Relaxed surfaces of CuNdO2 (R-3m)

Miller indices refer to the conventional cell with roughly a = 3.7 Å, c = 17.0 Å. A slab's termination, or an adsorbate's site, needn't be the most stable one. Unless it was free, the lattice is the bulk crystal's, which may come from another functional.

A (01-12) slab (5 Cu, 5 Nd and 10 O atoms), relaxed in r2SCAN+rVV10:
20
Lattice="3.7363 0 0 0 6.0916 0 0 0 28.9069" pbc="T T F"
O 0 2.158 7.969
Nd 1.868 0.983 8.553
Cu 0 3.842 8.553
O 0 5.57 9.035
O 1.868 0.954 10.848
Nd 0 5.628 11.41
Cu 1.868 2.638 11.474
O 1.868 4.323 12.084
O 0 5.916 13.806
Cu 0 1.508 14.453
Nd 1.868 4.554 14.453
O 0 3.192 15.101
O 1.868 4.785 16.823
Cu 1.868 0.379 17.433
Nd 0 3.48 17.497
O 1.868 2.063 18.059
O 0 3.538 19.872
Nd 1.868 2.033 20.353
Cu 0 5.266 20.354
O 0 0.859 20.938

A (01-12) slab (7 Cu, 7 Nd and 14 O atoms), relaxed in r2SCAN+rVV10 with the first 10 atoms held:
28
Lattice="3.7363 0 0 0 6.0916 0 0 0 34.959" pbc="T T F"
Cu 0 1.508 14.453
Nd 1.868 4.554 14.453
O 0 3.202 15.095
O 1.868 4.76 16.838
Cu 1.868 0.362 17.48
Nd 0 3.408 17.48
O 1.868 2.056 18.121
O 0 3.614 19.864
Nd 1.868 2.262 20.506
Cu 0 5.308 20.506
O 0 2.158 7.969
Nd 1.868 0.985 8.556
Cu 0 3.843 8.551
O 0 5.57 9.034
O 1.868 0.954 10.85
Nd 0 5.627 11.409
Cu 1.868 2.638 11.474
O 1.868 4.323 12.084
O 0 5.919 13.802
O 0 0.897 21.157
O 1.868 2.493 22.875
Cu 1.868 4.178 23.485
Nd 0 1.19 23.55
O 1.868 5.863 24.109
O 0 1.246 25.925
Cu 0 2.974 26.408
Nd 1.868 5.831 26.403
O 0 4.658 26.99
